Relaxed surfaces of MnAg3 (P4/nmm)

Miller indices refer to the conventional cell with roughly a = 2.9 Å, c = 15.8 Å. A slab's termination, or an adsorbate's site, needn't be the most stable one. Unless it was free, the lattice is the bulk crystal's, which may come from another functional.

A (001) slab (24 Ag and 8 Mn atoms), relaxed in r2SCAN with the first 12 atoms held:
32
Lattice="4.1074 0 0 0 8.0553 0 0 0 28.5366" pbc="T T F"
Ag 1.027 0.007 13.011
Ag 3.081 2.007 13.011
Ag 1.027 4.034 13.011
Ag 3.081 6.035 13.011
Ag 1.027 2.015 15.103
Ag 3.081 4.027 15.103
Ag 1.027 6.042 15.103
Ag 3.081 8.054 15.103
Ag 1.027 0 17.18
Ag 3.081 2.014 17.18
Ag 1.027 4.027 17.18
Ag 3.081 6.042 17.18
Ag 3.081 0.015 7.206
Ag 1.027 1.999 7.206
Ag 3.081 4.043 7.206
Ag 1.027 6.026 7.206
Mn 3.081 2.034 9.154
Mn 1.027 4.008 9.154
Mn 3.081 6.061 9.154
Mn 1.027 8.035 9.154
Mn 1.027 2.029 11.033
Mn 3.081 4.013 11.033
Mn 1.027 6.056 11.033
Mn 3.081 8.041 11.033
Ag 1.027 2.017 19.267
Ag 3.081 4.025 19.267
Ag 1.027 6.044 19.267
Ag 3.081 8.052 19.267
Ag 1.027 0 21.306
Ag 3.081 2.014 21.306
Ag 1.027 4.027 21.306
Ag 3.081 6.042 21.306

A (001) slab (24 Ag and 8 Mn atoms), relaxed in r2SCAN:
32
Lattice="4.1074 0 0 0 8.0553 0 0 0 28.5499" pbc="T T F"
Ag 3.081 0.001 7.221
Ag 1.027 2.013 7.221
Ag 3.081 4.028 7.221
Ag 1.027 6.041 7.221
Ag 3.081 2.018 9.263
Ag 1.027 4.023 9.263
Ag 3.081 6.046 9.263
Ag 1.027 8.051 9.263
Ag 3.081 0.006 11.358
Ag 1.027 2.007 11.358
Ag 3.081 4.034 11.358
Ag 1.027 6.035 11.358
Mn 3.081 2.029 13.341
Mn 1.027 4.012 13.341
Mn 3.081 6.057 13.341
Mn 1.027 8.04 13.341
Mn 1.027 2.029 15.209
Mn 3.081 4.012 15.209
Mn 1.027 6.057 15.209
Mn 3.081 8.04 15.209
Ag 1.027 0.006 17.191
Ag 3.081 2.007 17.191
Ag 1.027 4.034 17.191
Ag 3.081 6.035 17.191
Ag 1.027 2.018 19.287
Ag 3.081 4.023 19.287
Ag 1.027 6.046 19.287
Ag 3.081 8.051 19.287
Ag 1.027 0.001 21.329
Ag 3.081 2.013 21.329
Ag 1.027 4.028 21.329
Ag 3.081 6.041 21.329

A (110) slab (48 Ag and 16 Mn atoms, net moment 2.9 μB), relaxed in r2SCAN:
64
Lattice="4.1074 0 0 0 16.2281 0 0 0 28.5097" pbc="T T F"
Ag 1.027 7.081 7.149
Ag 3.081 9.147 7.149
Ag 1.027 2.958 7.245
Ag 3.081 5.006 7.179
Ag 1.027 11.222 7.179
Ag 3.081 13.27 7.245
Mn 3.081 1.041 7.417
Mn 1.027 15.188 7.417
Mn 1.027 0.954 9.236
Ag 1.027 5.057 9.187
Ag 3.081 7.087 9.153
Ag 1.027 9.141 9.153
Ag 3.081 11.171 9.187
Mn 3.081 15.274 9.236
Ag 3.081 3.001 9.271
Ag 1.027 13.227 9.271
Mn 3.081 0.944 11.236
Ag 1.027 2.949 11.243
Ag 3.081 5.051 11.241
Ag 1.027 7.094 11.212
Ag 3.081 9.134 11.212
Ag 1.027 11.178 11.241
Ag 3.081 13.279 11.243
Mn 1.027 15.285 11.236
Mn 1.027 0.933 13.222
Ag 3.081 7.086 13.249
Ag 1.027 9.143 13.249
Mn 3.081 15.295 13.222
Ag 3.081 2.914 13.258
Ag 1.027 5.014 13.25
Ag 3.081 11.214 13.25
Ag 1.027 13.314 13.258
Mn 3.081 0.933 15.287
Ag 1.027 2.914 15.251
Ag 3.081 5.014 15.259
Ag 1.027 7.086 15.261
Ag 3.081 9.143 15.261
Ag 1.027 11.214 15.259
Ag 3.081 13.314 15.251
Mn 1.027 15.295 15.287
Mn 1.027 0.944 17.274
Ag 3.081 2.949 17.267
Ag 1.027 5.051 17.269
Ag 3.081 7.094 17.297
Ag 1.027 9.134 17.297
Ag 3.081 11.178 17.269
Ag 1.027 13.279 17.267
Mn 3.081 15.285 17.274
Ag 1.027 3.001 19.239
Ag 3.081 13.227 19.239
Mn 3.081 0.954 19.274
Ag 3.081 5.057 19.322
Ag 1.027 11.171 19.322
Mn 1.027 15.274 19.274
Ag 1.027 7.087 19.357
Ag 3.081 9.141 19.357
Mn 1.027 1.041 21.092
Mn 3.081 15.188 21.092
Ag 3.081 2.958 21.264
Ag 1.027 5.006 21.331
Ag 3.081 11.222 21.331
Ag 1.027 13.27 21.264
Ag 3.081 7.081 21.36
Ag 1.027 9.147 21.36

A (112) slab (72 Ag and 24 Mn atoms), relaxed in r2SCAN:
96
Lattice="8.0553 0 0 0 16.7398 0 0 0 25.8842" pbc="T T F"
Ag 0.006 5.14 7.304
Ag 4.034 5.14 7.304
Ag 1.991 13.717 7.384
Ag 6.019 13.717 7.384
Ag 2.015 7.115 7.739
Ag 6.043 7.115 7.739
Mn 3.995 15.534 7.89
Mn 8.023 15.534 7.89
Ag 0 9.108 8.201
Ag 4.028 9.108 8.201
Mn 2.053 0.706 8.345
Mn 6.081 0.706 8.345
Ag 2.014 11.099 8.63
Ag 6.042 11.099 8.63
Ag 0.023 2.572 8.666
Ag 4.051 2.572 8.666
Ag 2.023 4.543 9.141
Ag 6.051 4.543 9.141
Ag -0.001 13.067 9.217
Ag 4.027 13.067 9.217
Ag 0.002 6.608 9.693
Ag 4.03 6.608 9.693
Mn 2.028 15.08 9.771
Mn 6.055 15.08 9.771
Mn 4.021 0.192 10.23
Mn 8.049 0.192 10.23
Ag 2.014 8.634 10.171
Ag 6.042 8.634 10.171
Ag 2.008 2.119 10.732
Ag 6.036 2.119 10.732
Ag 4.024 10.619 10.673
Ag 8.051 10.619 10.673
Ag 0.001 4.119 11.191
Ag 4.028 4.119 11.191
Ag 2.005 12.639 11.212
Ag 6.032 12.639 11.212
Ag 2.017 6.111 11.68
Ag 6.044 6.111 11.68
Mn 4.014 14.585 11.703
Mn 8.042 14.585 11.703
Ag 0.003 8.104 12.183
Ag 4.031 8.104 12.183
Mn 2.029 16.4 12.193
Mn 6.057 16.4 12.193
Ag 0.007 1.58 12.709
Ag 4.035 1.58 12.709
Ag 2.016 10.098 12.678
Ag 6.044 10.098 12.678
Ag 2.016 3.618 13.206
Ag 6.044 3.618 13.206
Ag 0.007 12.136 13.176
Ag 4.035 12.136 13.176
Ag 0.003 5.612 13.701
Ag 4.031 5.612 13.701
Mn 2.029 14.056 13.692
Mn 6.057 14.056 13.692
Ag 2.017 7.605 14.204
Ag 6.044 7.605 14.204
Mn 4.014 15.871 14.181
Mn 8.042 15.871 14.181
Ag 2.005 1.077 14.673
Ag 6.032 1.077 14.673
Ag 0.001 9.598 14.694
Ag 4.028 9.598 14.694
Ag 4.024 3.098 15.211
Ag 8.051 3.098 15.211
Ag 2.008 11.598 15.152
Ag 6.036 11.598 15.152
Ag 2.014 5.082 15.714
Ag 6.042 5.082 15.714
Mn 4.021 13.524 15.655
Mn 8.049 13.524 15.655
Mn 2.028 15.376 16.114
Mn 6.055 15.376 16.114
Ag 0.002 7.109 16.191
Ag 4.03 7.109 16.191
Ag -0.001 0.649 16.667
Ag 4.027 0.649 16.667
Ag 2.023 9.174 16.743
Ag 6.051 9.174 16.743
Ag 0.023 11.144 17.218
Ag 4.051 11.144 17.218
Ag 2.014 2.617 17.254
Ag 6.042 2.617 17.254
Mn 2.053 13.011 17.539
Mn 6.081 13.011 17.539
Ag 0 4.608 17.683
Ag 4.028 4.608 17.683
Mn 3.995 14.922 17.994
Mn 8.023 14.922 17.994
Ag 2.015 6.601 18.145
Ag 6.043 6.601 18.145
Ag 1.991 -0.001 18.5
Ag 6.019 -0.001 18.5
Ag 0.006 8.576 18.58
Ag 4.034 8.576 18.58
